Relaxed surfaces of TaTiNO3 (P21)

Miller indices refer to the conventional cell with roughly a = 4.7 Å, b = 5.0 Å, c = 5.6 Å, beta = 90.5°. A slab's termination, or an adsorbate's site, needn't be the most stable one. Unless it was free, the lattice is the bulk crystal's, which may come from another functional.

A (101) slab (6 N, 18 O, 6 Ta and 6 Ti atoms), relaxed in r2SCAN:
36
Lattice="5.0155 0 0 0 7.2863 0 0 0 24.9319" pbc="T T F"
O 1.091 3.308 7.108
O 1.563 6.898 7.18
Ta 1.141 1.453 7.757
Ti 1.449 5.08 7.804
N 4.398 1.061 8.198
O 3.044 4.672 8.395
O 0.473 5.366 9.359
N 1.937 1.793 9.466
Ta 3.702 1.042 9.947
Ti 3.841 4.589 10.105
O 4.553 2.884 10.33
O 2.917 6.54 10.258
O 2.102 4.147 11.034
O 0.342 0.477 11.08
Ti 1.308 2.459 11.288
Ta 1.26 6.082 11.342
O 2.851 1.599 11.946
N 4.605 5.157 11.876
O 0.343 2.49 12.986
N 2.097 6.218 13.056
Ti 3.816 1.63 13.644
Ta 3.768 5.293 13.59
O 2.849 3.612 13.852
O 4.61 7.228 13.898
O 2.046 1.205 14.602
O 0.409 4.835 14.674
Ti 1.333 6.786 14.827
Ta 1.194 3.047 14.985
N 4.445 2.296 15.466
O 2.981 6.009 15.573
O 0.536 6.703 16.537
N 1.89 3.027 16.734
Ti 3.957 6.295 17.128
Ta 3.649 2.636 17.175
O 3.598 0.781 17.824
O 4.071 4.477 17.752

A (10-1) slab (6 N, 18 O, 6 Ta and 6 Ti atoms), relaxed in r2SCAN:
36
Lattice="5.0155 0 0 0 7.3153 0 0 0 24.5543" pbc="T T F"
O 4.719 1.788 7.588
O 2.764 5.174 7.565
N 2.081 0.696 8.119
O 0.41 4.306 8.226
Ti 1.168 2.491 8.411
Ta 1.377 6.207 8.41
Ti 3.808 4.759 9.038
N 4.548 6.631 8.962
Ta 3.734 1.071 9.077
O 2.911 3.031 9.128
O 0.434 2.018 10.015
O 2.102 5.724 10.042
O 2.928 0.943 10.997
O 4.622 4.696 11.029
Ta 1.298 1.901 11.879
N 2.072 3.667 11.873
Ti 1.282 5.509 11.854
O 0.389 7.244 11.87
Ti 3.79 0.448 12.701
N 4.58 2.29 12.681
Ta 3.805 4.057 12.675
O 2.897 6.029 12.684
O 2.114 1.261 13.525
O 0.42 5.015 13.557
O 4.61 0.234 14.513
O 2.942 3.94 14.539
O 0.404 2.927 15.426
Ti 1.3 1.199 15.516
Ta 1.226 4.887 15.477
N 2.04 6.642 15.593
Ti 3.675 3.467 16.144
Ta 3.885 7.066 16.144
O 2.917 1.652 16.329
N 4.589 5.261 16.436
O 0.256 0.784 16.99
O 2.212 4.17 16.967

A (10-2) slab (10 N, 30 O, 10 Ta and 10 Ti atoms), relaxed in r2SCAN:
60
Lattice="5.0155 0 0 0 10.8988 0 0 0 26.4088" pbc="T T F"
O 3.369 2.837 7.497
N 2.189 0.332 7.57
O 2.094 5.738 7.727
O 2.77 8.441 8.067
Ti 3.243 4.44 8.268
Ta 1.371 9.775 8.371
Ta 3.581 1.177 8.55
N 4.567 10.359 8.787
O 0.362 2.196 8.986
O 0.368 7.852 8.954
O 4.706 5.183 9.127
Ti 1.373 6.294 9.306
Ti 3.807 8.65 9.544
N 2.29 4.368 9.947
O 2.098 9.828 10.144
O 2.921 6.938 10.236
O 2.852 1.594 10.254
Ta 1.161 2.742 10.527
Ta 3.837 5.215 11.087
O 0.479 6.248 11.333
N 4.597 3.474 11.445
O 0.39 1.01 11.475
O 4.597 9.215 11.475
Ti 1.262 10.213 11.805
Ti 3.832 1.8 12.305
O 2.122 2.825 12.487
O 2.876 0.109 12.559
N 2.027 8.505 12.615
O 2.877 5.595 12.703
Ta 1.228 6.813 13.134
Ta 3.736 9.143 13.275
O 0.369 10.362 13.706
N 4.535 7.452 13.793
O 4.63 2.233 13.922
O 0.368 4.949 13.85
Ti 1.325 3.258 14.104
Ti 3.77 5.744 14.604
O 2.898 4.048 14.934
O 2.09 6.742 14.934
N 2.09 1.584 14.964
O 2.987 9.709 15.076
Ta 1.329 10.742 15.322
Ta 3.669 2.316 15.882
O 0.344 3.465 16.155
O 0.413 9.019 16.173
O 4.606 6.129 16.265
N 4.798 0.69 16.462
Ti 1.3 7.307 16.864
Ti 3.88 9.663 17.102
O 2.198 10.774 17.282
O 2.87 2.862 17.423
O 2.876 8.105 17.455
N 2.059 5.598 17.622
Ta 1.073 3.881 17.859
Ta 3.879 6.182 18.038
Ti 0.735 0.618 18.141
O 0.262 7.516 18.342
O 4.601 10.219 18.682
N 4.697 4.726 18.839
O 0.862 2.221 18.912

A (001) slab (4 N, 12 O, 4 Ta and 4 Ti atoms), relaxed in r2SCAN with the first 12 atoms held:
24
Lattice="4.6568 0 0 0 5.0155 0 0 0 24.8639" pbc="T T F"
O 2.422 2.895 10.235
N 4.556 4.574 10.202
Ta 3.573 1.225 10.57
Ta 1.129 3.733 11.424
O 2.28 0.387 11.758
N 0.146 2.067 11.791
O 2.254 2.903 13.117
O 0.155 4.603 13.073
Ti 1.172 1.354 13.385
Ti 3.553 3.862 14.231
O 2.471 0.395 14.5
O 4.57 2.095 14.544
O 0.042 4.838 7.422
O 2.292 2.686 7.478
Ti 1.222 1.326 7.989
Ti 3.609 3.863 8.469
O 2.439 0.352 8.92
O 4.551 2.162 8.921
O 2.431 2.83 15.775
N 4.608 4.64 15.799
Ta 3.619 1.256 16.314
Ta 1.196 3.746 16.848
O 2.369 0.187 17.426
N 0.063 2.283 17.465
